Relaxed structures: P63/mmc BN(0001) on I-42d CuAlS2(110)

15 cells of BN(0001) on 2 of CuAlS2(110), with [4-510] along [1-11]; the film is strained by −1.1% and −3.0% in the plane and −1.3% along its normal. The learned potential PET-MAD placed the film on the substrate, for up to three pairs of terminations. DFT then relaxed up to 6 Å on each side of the interface, with the rest of the substrate held and the rest of the film rigid, and the same atoms of each slab alone.

The interface (20 Al, 90 B, 20 Cu, 90 N and 40 S atoms), relaxed in r2SCAN+rVV10:
260
Lattice="6.4192 0 0 2.2575 12.1451 0 0 0 50.4" pbc="T T F"
S 5.421 5.329 6.808
S 3.34 11.401 6.808
S 3.221 2.352 7.181
S 7.559 8.424 7.181
Cu 2.865 0.174 7.719
Al 5.089 3.421 7.729
Cu 7.203 6.247 7.719
Al 3.008 9.493 7.729
Cu 4.534 5.835 8.829
Cu 2.453 11.908 8.829
S 6.455 2.184 8.989
Al 2.129 3.019 9.01
S 4.375 8.257 8.989
Al 6.468 9.092 9.01
S 2.254 5.283 9.081
S 6.593 11.355 9.081
Cu 5.379 3.022 10.835
Cu 3.298 9.095 10.835
Al 3.233 0.011 10.876
S 3.211 2.269 10.876
S 5.436 5.323 10.905
Al 1.153 6.083 10.876
S 7.549 8.342 10.876
S 3.356 11.396 10.905
Al 0 0 12.748
Cu 2.169 3.036 12.748
S 2.205 5.333 12.724
Al 4.338 6.073 12.748
Cu 6.508 9.109 12.748
S 6.544 11.406 12.724
S 6.427 2.257 12.773
S 4.346 8.33 12.773
Cu 3.21 0 14.614
S 3.246 2.297 14.639
Al 5.379 3.036 14.614
S 5.387 5.293 14.59
Cu 1.129 6.073 14.614
S 7.584 8.37 14.639
Al 3.298 9.109 14.614
S 3.306 11.366 14.59
Cu 0 0 16.48
S 6.456 2.297 16.455
Al 2.169 3.036 16.48
S 2.177 5.293 16.504
Cu 4.338 6.073 16.48
S 4.375 8.37 16.455
Al 6.508 9.109 16.48
S 6.515 11.366 16.504
Al 3.21 0 18.346
S 3.217 2.257 18.321
Cu 5.379 3.036 18.346
Al 1.129 6.073 18.346
S 7.556 8.33 18.321
Cu 3.298 9.109 18.346
S 5.415 5.333 18.37
S 3.334 11.406 18.37
Al 0.014 0.009 20.209
S 6.41 2.266 20.232
Cu 2.168 3.013 20.249
S 2.221 5.323 20.184
Al 4.353 6.081 20.21
S 4.33 8.338 20.231
Cu 6.508 9.084 20.249
S 6.559 11.394 20.183
S 5.444 5.282 22.018
S 3.362 11.355 22.017
S 3.243 2.189 22.11
Al 5.341 3.017 22.099
S 7.582 8.265 22.114
Al 3.262 9.092 22.096
Cu 1.278 5.875 22.237
Cu 5.615 11.944 22.234
Al 1.88 3.412 23.388
Cu 4.033 6.247 23.447
Al 6.222 9.483 23.402
Cu 6.118 0.174 23.453
S 6.419 2.362 23.945
S 4.337 8.435 23.942
S 2.185 5.362 24.237
S 6.52 11.44 24.236
B 5.831 7.644 27.245
B 1.705 8.455 27.235
N 6.74 8.731 27.201
B 3.994 9.266 27.25
N 2.611 9.54 27.226
N 3.063 11.969 27.22
B 4.477 0.356 27.33
N 3.096 0.633 27.31
B 0.346 1.168 27.268
N 5.385 1.442 27.3
B 2.639 1.977 27.3
N 1.256 2.253 27.288
B 4.929 2.788 27.291
N 3.546 3.063 27.289
B 0.799 3.599 27.335
N 5.837 3.872 27.301
B 3.087 4.409 27.338
B 5.38 5.217 27.288
N 3.998 5.492 27.31
B 1.252 6.026 27.314
N 6.289 6.3 27.257
B 3.542 6.837 27.299
N 2.16 7.111 27.288
N 4.452 7.92 27.281
B 6.284 10.077 27.285
N 4.903 10.349 27.271
B 2.154 10.885 27.266
B 4.446 11.694 27.261
N 1.707 4.681 27.402
N 7.194 11.157 27.363
N 3.564 6.827 30.546
B 2.183 7.102 30.546
N 5.855 7.638 30.536
B 4.473 7.911 30.537
N 1.725 8.447 30.534
B 6.763 8.722 30.537
N 4.016 9.256 30.534
B 2.634 9.531 30.535
N 6.306 10.067 30.54
B 4.924 10.341 30.539
N 2.178 10.876 30.541
B 7.215 11.15 30.545
N 4.467 11.686 30.547
B 3.086 11.96 30.549
N 4.501 0.351 30.558
B 3.119 0.624 30.557
N 0.371 1.16 30.556
B 5.409 1.435 30.561
N 2.662 1.969 30.564
B 1.281 2.244 30.565
N 4.952 2.78 30.566
B 3.571 3.053 30.568
N 0.824 3.589 30.57
B 5.861 3.863 30.565
N 3.114 4.398 30.569
B 1.732 4.673 30.566
N 5.404 5.208 30.556
B 4.022 5.483 30.558
N 1.275 6.018 30.559
B 6.312 6.292 30.551
B 4.486 0.369 33.831
N 3.104 0.643 33.831
B 0.357 1.178 33.831
N 5.394 1.453 33.831
B 2.647 1.988 33.831
N 1.266 2.263 33.831
B 4.938 2.798 33.831
N 3.556 3.072 33.831
B 0.809 3.607 33.831
N 5.846 3.882 33.831
B 3.099 4.417 33.831
N 1.717 4.692 33.831
B 5.389 5.227 33.831
N 4.007 5.501 33.831
B 1.26 6.036 33.831
N 6.297 6.311 33.831
B 3.55 6.846 33.831
N 2.168 7.121 33.831
B 5.841 7.656 33.831
N 4.459 7.93 33.831
B 1.712 8.465 33.831
N 6.749 8.74 33.831
B 4.002 9.275 33.831
N 2.62 9.55 33.831
B 6.292 10.085 33.831
N 4.91 10.359 33.831
B 2.163 10.894 33.831
N 7.2 11.169 33.831
B 4.454 11.704 33.831
N 3.071 11.979 33.831
N 4.489 0.369 37.023
B 3.107 0.643 37.023
N 0.36 1.179 37.023
B 5.397 1.453 37.023
N 2.65 1.988 37.023
B 1.268 2.262 37.023
N 4.94 2.798 37.023
B 3.558 3.072 37.023
N 0.811 3.608 37.023
B 5.848 3.882 37.023
N 3.101 4.417 37.023
B 1.719 4.691 37.023
N 5.392 5.227 37.023
B 4.01 5.501 37.023
N 1.263 6.037 37.023
B 6.3 6.311 37.023
N 3.553 6.846 37.023
B 2.171 7.12 37.023
N 5.843 7.656 37.023
B 4.461 7.93 37.023
N 1.714 8.466 37.023
B 6.751 8.74 37.023
N 4.004 9.275 37.023
B 2.623 9.549 37.023
N 6.295 10.085 37.023
B 4.913 10.359 37.023
N 2.166 10.895 37.023
B 7.203 11.169 37.023
N 4.456 11.704 37.023
B 3.074 11.979 37.023
B 4.477 0.378 40.316
N 3.095 0.653 40.316
B 0.348 1.188 40.316
N 5.385 1.463 40.316
B 2.638 1.998 40.316
N 1.256 2.273 40.316
B 4.928 2.807 40.316
N 3.546 3.082 40.316
B 0.799 3.617 40.316
N 5.836 3.892 40.316
B 3.089 4.427 40.316
N 1.708 4.702 40.316
B 5.38 5.236 40.316
N 3.998 5.511 40.316
B 1.251 6.046 40.316
N 6.288 6.321 40.316
B 3.541 6.856 40.316
N 2.159 7.131 40.316
B 5.831 7.665 40.316
N 4.449 7.941 40.316
B 1.702 8.475 40.316
N 6.739 8.75 40.316
B 3.992 9.285 40.316
N 2.611 9.56 40.316
B 6.283 10.094 40.316
N 4.901 10.369 40.316
B 2.154 10.904 40.316
N 7.191 11.179 40.316
B 4.444 11.714 40.316
N 3.062 11.989 40.316
N 4.487 0.364 43.593
B 3.105 0.639 43.595
N 0.358 1.174 43.593
B 5.396 1.448 43.595
N 2.648 1.984 43.593
B 1.267 2.258 43.595
N 4.939 2.793 43.593
B 3.557 3.068 43.595
N 0.81 3.603 43.593
B 5.847 3.877 43.595
N 3.1 4.413 43.593
B 1.718 4.687 43.595
N 5.39 5.223 43.593
B 4.008 5.497 43.595
N 1.261 6.032 43.593
B 6.299 6.306 43.595
N 3.551 6.842 43.593
B 2.17 7.116 43.595
N 5.842 7.651 43.593
B 4.46 7.926 43.595
N 1.713 8.461 43.593
B 6.75 8.735 43.595
N 4.003 9.271 43.593
B 2.621 9.545 43.595
N 6.293 10.081 43.593
B 4.911 10.355 43.595
N 2.164 10.89 43.593
B 7.202 11.165 43.595
N 4.454 11.7 43.593
B 3.073 11.974 43.595

The strained slab of P63/mmc BN(0001) alone (90 B and 90 N atoms), relaxed in r2SCAN+rVV10:
180
Lattice="6.4192 0 0 2.2575 12.1451 0 0 0 30.24" pbc="T T F"
N 2.196 7.126 6.947
B 5.868 7.662 6.943
N 4.486 7.936 6.932
B 1.738 8.471 6.933
N 6.776 8.746 6.925
B 4.028 9.281 6.933
N 2.647 9.556 6.928
B 6.319 10.091 6.941
N 4.937 10.365 6.94
B 4.513 0.374 6.999
N 3.131 0.649 7.004
B 0.384 1.184 7.018
N 5.422 1.458 7.023
B 2.674 1.993 7.031
N 1.293 2.268 7.035
B 4.965 2.803 7.036
N 3.583 3.078 7.037
B 0.836 3.614 7.032
N 5.873 3.888 7.029
B 3.126 4.423 7.02
N 1.744 4.698 7.013
B 5.416 5.233 7.002
N 4.035 5.507 6.992
B 1.287 6.043 6.98
N 6.325 6.317 6.969
B 3.577 6.852 6.959
B 2.19 10.9 6.957
N 7.228 11.175 6.959
B 4.48 11.71 6.977
N 3.098 11.984 6.982
N 1.756 8.454 10.247
B 6.793 8.729 10.249
N 4.046 9.264 10.246
B 2.664 9.539 10.25
N 4.53 0.358 10.285
B 3.149 0.632 10.289
N 0.401 1.167 10.297
B 5.439 1.442 10.299
N 2.692 1.977 10.305
B 1.31 2.252 10.304
N 4.982 2.787 10.308
B 3.6 3.061 10.306
N 0.853 3.597 10.306
B 5.891 3.871 10.302
N 3.143 4.406 10.298
B 1.762 4.681 10.294
N 5.434 5.216 10.288
B 4.052 5.491 10.284
N 1.304 6.025 10.275
B 6.342 6.3 10.272
N 3.595 6.835 10.263
B 2.213 7.11 10.261
N 5.885 7.645 10.253
B 4.503 7.919 10.252
N 6.336 10.074 10.251
B 4.955 10.348 10.256
N 2.207 10.884 10.26
B 7.245 11.158 10.266
N 4.498 11.693 10.273
B 3.116 11.967 10.277
B 4.522 0.367 13.561
N 3.14 0.642 13.561
B 0.393 1.177 13.561
N 5.43 1.452 13.561
B 2.683 1.987 13.561
N 1.301 2.261 13.561
B 4.973 2.796 13.561
N 3.591 3.071 13.561
B 0.844 3.606 13.561
N 5.881 3.881 13.561
B 3.134 4.416 13.561
N 1.752 4.69 13.561
B 5.425 5.225 13.561
N 4.043 5.5 13.561
B 1.296 6.035 13.561
N 6.333 6.31 13.561
B 3.586 6.845 13.561
N 2.204 7.119 13.561
B 5.876 7.654 13.561
N 4.494 7.929 13.561
B 1.747 8.464 13.561
N 6.784 8.739 13.561
B 4.037 9.274 13.561
N 2.655 9.548 13.561
B 6.328 10.084 13.561
N 4.946 10.358 13.561
B 2.199 10.893 13.561
N 7.236 11.168 13.561
B 4.489 11.703 13.561
N 3.107 11.977 13.561
N 4.524 0.368 16.752
B 3.142 0.642 16.752
N 0.395 1.177 16.752
B 5.432 1.451 16.752
N 2.685 1.987 16.752
B 1.303 2.261 16.752
N 4.975 2.797 16.752
B 3.594 3.071 16.752
N 0.847 3.606 16.752
B 5.884 3.88 16.752
N 3.137 4.416 16.752
B 1.755 4.69 16.752
N 5.427 5.226 16.752
B 4.045 5.5 16.752
N 1.298 6.035 16.752
B 6.335 6.309 16.752
N 3.588 6.845 16.752
B 2.206 7.119 16.752
N 5.878 7.655 16.752
B 4.497 7.929 16.752
N 1.75 8.464 16.752
B 6.787 8.739 16.752
N 4.04 9.274 16.752
B 2.658 9.548 16.752
N 6.33 10.084 16.752
B 4.948 10.358 16.752
N 2.201 10.893 16.752
B 7.238 11.167 16.752
N 4.491 11.703 16.752
B 3.109 11.977 16.752
B 4.512 0.377 20.046
N 3.13 0.652 20.046
B 0.383 1.187 20.046
N 5.42 1.462 20.046
B 2.673 1.996 20.046
N 1.292 2.271 20.046
B 4.963 2.806 20.046
N 3.582 3.081 20.046
B 0.835 3.616 20.046
N 5.872 3.891 20.046
B 3.125 4.425 20.046
N 1.743 4.7 20.046
B 5.415 5.235 20.046
N 4.033 5.51 20.046
B 1.286 6.045 20.046
N 6.323 6.32 20.046
B 3.576 6.854 20.046
N 2.195 7.129 20.046
B 5.867 7.664 20.046
N 4.485 7.939 20.046
B 1.738 8.474 20.046
N 6.775 8.749 20.046
B 4.028 9.283 20.046
N 2.646 9.559 20.046
B 6.318 10.093 20.046
N 4.936 10.368 20.046
B 2.189 10.903 20.046
N 7.226 11.178 20.046
B 4.479 11.713 20.046
N 3.098 11.988 20.046
N 4.522 0.363 23.322
B 3.141 0.637 23.325
N 0.394 1.173 23.322
B 5.431 1.447 23.325
N 2.684 1.982 23.322
B 1.302 2.257 23.325
N 4.974 2.792 23.322
B 3.592 3.066 23.325
N 0.845 3.602 23.322
B 5.882 3.876 23.325
N 3.135 4.411 23.322
B 1.754 4.686 23.325
N 5.426 5.221 23.322
B 4.044 5.495 23.325
N 1.297 6.031 23.322
B 6.334 6.305 23.325
N 3.587 6.84 23.322
B 2.205 7.115 23.325
N 5.877 7.65 23.322
B 4.495 7.924 23.325
N 1.748 8.46 23.322
B 6.785 8.734 23.325
N 4.038 9.27 23.322
B 2.656 9.544 23.325
N 6.329 10.079 23.322
B 4.947 10.354 23.325
N 2.2 10.889 23.322
B 7.237 11.163 23.325
N 4.49 11.699 23.322
B 3.108 11.973 23.325
